Relaxed surfaces of Cs3S10Sc6 (Pm)

Miller indices refer to the conventional cell with roughly a = 6.5 Å, b = 3.8 Å, c = 19.4 Å, beta = 96.5°. A slab's termination, or an adsorbate's site, needn't be the most stable one. Unless it was free, the lattice is the bulk crystal's, which may come from another functional.

A (001) slab (6 Cs, 20 S and 12 Sc atoms), relaxed in r2SCAN+rVV10 with the first 24 atoms held:
38
Lattice="7.5261 0 0 3.719 6.543 0 0 0 35.6665" pbc="T T F"
S 1.881 1.094 13.539
S 5.639 1.092 13.542
S 3.736 4.363 13.542
S 7.503 4.366 13.539
Cs 5.62 3.27 15.953
Cs 9.38 3.268 15.95
Cs 7.476 6.54 15.95
Cs 11.243 6.542 15.953
S 3.736 2.174 18.76
S 7.501 2.175 18.761
S 5.597 5.446 18.761
S 9.359 5.446 18.76
Sc 1.859 1.082 20.086
Sc 5.623 1.082 20.083
Sc 3.719 4.354 20.083
Sc 7.482 4.353 20.086
S 5.604 3.261 21.663
S 9.373 3.264 21.664
S 7.469 6.535 21.664
S 11.227 6.532 21.663
Sc 3.725 2.167 23.294
Sc 7.503 2.176 23.29
Sc 5.599 5.447 23.29
Sc 9.347 5.439 23.294
Cs 7.512 4.371 8.283
S 0.009 0.005 10.696
S 3.773 0.014 10.718
S 1.876 3.274 10.718
S 5.626 3.273 10.719
Sc 3.753 2.184 12.027
Sc 7.517 2.166 12.035
Sc 5.597 5.465 12.035
Sc 9.392 5.465 12.037
S 1.858 1.081 24.59
S 5.613 1.083 24.582
S 3.715 4.345 24.582
S 7.476 4.35 24.583
Cs 11.216 6.526 27.012

A (112) slab (12 Cs, 40 S and 24 Sc atoms), relaxed in r2SCAN+rVV10 with the first 29 atoms held:
76
Lattice="7.5261 0 0 1.8536 20.7592 0 0 0 28.5041" pbc="T T F"
S 1.885 6.36 12.188
S 5.654 6.361 12.191
Sc 3.763 4.492 12.62
Sc 7.526 4.489 12.619
S 1.878 2.856 13.145
S 5.64 2.856 13.144
Cs 1.852 20.602 13.124
Cs 5.611 20.599 13.121
S 3.734 17.953 13.248
S 7.493 17.957 13.247
Sc 1.832 16.17 13.704
Sc 5.619 16.166 13.717
S 3.727 14.524 14.235
S 7.48 14.516 14.226
S 3.756 8.644 14.269
S 7.523 8.642 14.27
Cs 1.855 11.768 14.322
Sc 1.88 7.064 14.821
Sc 5.628 7.071 14.815
S 3.75 5.151 15.231
S 7.508 5.15 15.227
Sc 1.859 3.281 15.659
Sc 5.623 3.278 15.658
S 3.736 1.645 16.183
S 7.501 1.646 16.184
Cs 3.708 19.389 16.16
Cs 7.474 19.391 16.163
S 1.831 16.743 16.288
S 5.589 16.747 16.287
S 3.766 10.783 8.121
S 7.527 10.763 8.093
Cs 1.88 0.941 8.935
Sc 1.885 9.47 8.854
Sc 5.644 9.472 8.869
S 3.768 7.446 9.193
S 7.526 7.443 9.195
Cs 5.643 1.209 9.826
Sc 1.883 5.734 9.822
Sc 5.647 5.723 9.824
S 3.749 4.038 10.012
S 7.543 4.037 10.012
S 1.858 19.194 10.082
S 5.609 19.194 10.079
Sc 3.734 17.599 10.825
Sc 7.496 17.6 10.816
Cs 3.769 13.034 10.935
Cs 7.489 13.039 10.85
S 1.849 15.864 11.042
S 5.618 15.87 11.045
S 1.881 9.881 11.306
S 5.648 9.883 11.32
Sc 7.521 8.249 11.8
Sc 3.773 8.252 11.804
Sc 3.709 14.998 16.828
Sc 7.469 15.012 16.818
S 5.589 13.331 17.246
S 1.817 13.303 17.26
S 1.855 7.384 17.376
S 5.626 7.37 17.375
Sc 7.508 5.749 17.615
Sc 3.739 5.763 17.62
Cs 7.334 10.45 17.876
S 1.861 3.98 18.289
S 5.62 3.978 18.287
Sc 3.74 2.014 18.606
Sc 7.5 2.015 18.604
S 1.854 0.592 19.305
S 5.623 0.589 19.305
S 3.682 15.667 19.3
S 7.49 15.67 19.351
Cs 5.585 18.256 19.566
Sc 1.768 13.81 19.711
Sc 5.638 13.841 19.697
Cs 1.832 18.239 20.263
S 7.456 12.421 20.52
S 3.711 12.904 20.901

A (10-3) slab (9 Cs, 30 S and 18 Sc atoms), relaxed in r2SCAN+rVV10 with the first 19 atoms held:
57
Lattice="3.785 0 0 0 25.8786 0 0 0 29.8525" pbc="T T F"
Cs 0 21.67 13.038
S 0 9.492 13.751
Sc 1.893 11.147 13.796
S 1.893 24.187 13.841
Sc 0 0.13 14.04
S 1.893 1.849 14.119
S 0 13.09 14.065
Sc 1.893 14.987 14.314
S 0 16.694 14.39
Cs 0 4.443 15.011
Cs 1.893 19.506 15.461
S 1.893 7.321 16.178
Sc 0 8.986 16.205
S 0 22.017 16.272
Sc 1.893 23.859 16.444
S 1.893 10.916 16.493
S 0 25.575 16.541
Sc 0 12.816 16.735
S 1.893 14.524 16.815
Cs 0 0.717 7.935
S 1.893 2.964 8.948
S 0 13.923 8.898
S 1.893 6.336 9.144
S 0 17.418 9.237
Sc 1.893 15.51 9.259
Sc 0 4.739 9.441
S 0 20.938 9.459
Sc 1.893 19.336 9.671
Cs 0 8.808 10.296
Cs 1.893 23.839 10.504
S 0 0.539 11.291
S 1.893 11.643 11.32
Sc 0 13.329 11.382
Sc 1.893 2.34 11.584
S 1.893 15.235 11.723
S 0 4.078 11.796
Sc 0 17.116 11.915
S 1.893 18.856 12.068
Cs 0 17.072 18.045
S 0 5.198 18.517
Sc 1.893 6.846 18.632
S 1.893 19.794 18.637
S 0 8.828 18.834
Sc 0 21.649 18.929
S 1.893 23.389 18.988
Sc 1.893 10.782 19.172
S 0 12.463 19.255
Cs 0 0.243 19.869
Sc 0 4.679 20.927
Sc 1.893 19.331 21.073
S 1.893 3.191 21.224
S 1.893 6.726 21.306
Sc 0 8.592 21.303
S 0 17.523 21.296
S 0 20.992 21.382
Cs 1.893 14.787 21.46
S 1.893 10.2 21.656

A (10-2) slab (6 Cs, 20 S and 12 Sc atoms), relaxed in r2SCAN+rVV10 with the first 19 atoms held:
38
Lattice="3.785 0 0 0 22.0801 0 0 0 25.8646" pbc="T T F"
S 1.893 12.921 11.032
S 1.893 22.043 11.185
Sc 0 11.237 11.329
Cs 0 2.69 11.485
S 1.893 9.33 11.51
Cs 0 15.896 11.46
Sc 0 20.349 11.486
Sc 0 7.384 11.653
S 1.893 18.528 11.692
S 1.893 5.754 11.993
S 0 11.338 13.872
S 0 20.475 14.02
Sc 1.893 9.656 14.173
S 0 7.751 14.346
Cs 1.893 14.317 14.3
Sc 1.893 18.779 14.303
Sc 1.893 5.796 14.511
S 0 16.944 14.539
S 0 4.171 14.829
S 0 14.382 8.097
Cs 1.893 17.602 8.069
S 0 1.423 8.266
S 0 10.889 8.64
Sc 1.893 12.884 8.583
Sc 1.893 21.993 8.721
S 0 20.122 8.83
S 0 7.407 9.104
Sc 1.893 9.018 9.06
Sc 0 8.057 16.78
S 1.893 9.751 16.818
Sc 0 17.061 16.983
S 1.893 18.818 16.97
Cs 0 21.825 17.032
S 1.893 6.263 17.207
Sc 0 4.211 17.279
S 1.893 15.378 17.506
Cs 0 12.61 17.751
S 1.893 2.809 17.908

A (20-3) slab (12 Cs, 40 S and 24 Sc atoms), relaxed in r2SCAN+rVV10 with the first 25 atoms held:
76
Lattice="3.785 0 0 0 41.385 0 0 0 29.4984" pbc="T T F"
Sc 1.893 13.865 12.858
Sc 0 34.555 12.856
S 0 12.002 13.292
S 1.893 32.691 13.297
Sc 1.893 10.088 13.723
Sc 0 30.783 13.705
Cs 0 26.11 14.184
S 0 2.69 14.253
S 0 8.523 14.262
S 1.893 23.368 14.261
S 1.893 29.215 14.266
Sc 1.893 1.049 14.766
Sc 0 21.731 14.792
S 1.893 19.955 15.245
S 0 40.649 15.252
S 1.893 14.311 15.362
Cs 0 17.317 15.378
S 0 35.004 15.361
Cs 1.893 38.014 15.375
Sc 0 12.684 15.887
Sc 1.893 33.379 15.889
S 1.893 10.82 16.328
S 0 31.516 16.323
Sc 0 8.912 16.737
Sc 1.893 29.602 16.754
S 0 4.985 8.219
Cs 1.893 40.497 8.73
Sc 1.893 3.564 8.912
Cs 0 19.566 8.904
S 0 1.698 9.157
S 1.893 16.63 9.244
S 0 37.217 9.213
Sc 1.893 35.819 9.95
Sc 0 15.159 9.99
S 1.893 13.222 10.233
S 0 33.852 10.253
Sc 0 11.437 10.901
Sc 1.893 32.053 10.916
Cs 0 6.653 11.118
S 1.893 9.797 11.14
S 0 24.438 11.095
S 0 30.459 11.173
S 1.893 3.884 11.383
Sc 0 2.188 11.729
Sc 1.893 23.038 11.794
S 0 21.119 11.867
S 1.893 0.427 12.211
Cs 0 39.192 12.15
Cs 1.893 18.523 12.31
S 0 15.534 12.402
S 1.893 36.205 12.386
S 1.893 7.335 17.2
S 0 22.253 17.201
Cs 0 4.237 17.3
S 0 28.022 17.262
S 1.893 1.373 17.419
Sc 0 41.042 17.662
Sc 1.893 20.619 17.816
S 0 18.825 18.334
S 1.893 39.441 18.413
S 0 13.11 18.458
S 1.893 33.855 18.481
Sc 1.893 11.457 18.702
Sc 0 32.179 18.686
Cs 0 36.836 19.184
S 0 9.739 19.315
Cs 1.893 16.098 19.319
S 1.893 30.466 19.33
Sc 1.893 7.685 19.666
Sc 0 28.452 19.696
Cs 0 24.108 19.956
S 1.893 21.331 20.254
S 0 6.387 20.365
S 1.893 27.199 20.542
Sc 0 19.559 20.761
S 1.893 18.255 21.686

A (10-4) slab (9 Cs, 30 S and 18 Sc atoms), relaxed in r2SCAN+rVV10 with the first 24 atoms held:
57
Lattice="3.785 0 0 0 30.6024 0 0 0 29.882" pbc="T T F"
Sc 1.893 5.049 12.597
S 0 20.441 12.663
Cs 0 28.84 12.734
Sc 1.893 22.232 13.125
S 0 6.926 13.17
Cs 0 15.56 13.515
S 0 23.912 13.493
Sc 1.893 8.759 13.716
S 0 10.433 14.062
S 1.893 0.895 14.343
Sc 0 2.535 14.633
S 1.893 17.918 14.707
S 1.893 4.395 15.223
Sc 0 19.685 15.192
S 1.893 21.37 15.542
Cs 1.893 13.04 15.565
Sc 0 6.232 15.763
S 1.893 7.906 16.112
S 0 28.975 16.389
Sc 1.893 -0.001 16.696
S 0 15.39 16.763
Cs 0 23.79 16.834
Sc 1.893 17.181 17.225
S 0 1.875 17.27
S 0 8.629 8.211
Sc 1.893 10.129 8.825
S 0 12.015 9.109
Cs 0 21.069 9.29
Sc 1.893 13.803 9.845
S 0 15.445 9.904
S 1.893 5.949 10.252
Sc 0 7.54 10.514
S 1.893 23.173 10.571
S 1.893 9.429 11.203
S 1.893 26.511 11.229
Cs 1.893 18.053 11.329
Sc 0 24.894 11.26
Sc 0 11.272 11.692
S 1.893 12.964 12.145
S 0 3.427 12.314
S 0 18.881 17.632
Cs 0 10.177 17.677
Sc 1.893 3.763 17.853
S 0 5.438 18.191
S 1.893 12.774 18.741
S 1.893 26.529 18.731
Sc 0 28.074 18.67
Sc 0 14.505 19.3
S 1.893 30.021 19.357
Sc 0 1.273 19.658
S 1.893 16.234 19.657
S 1.893 2.82 20.243
Cs 1.893 7.33 20.594
Cs 0 18.507 20.88
S 0 10.131 20.996
Sc 1.893 11.913 21.075
S 0 13.539 21.636
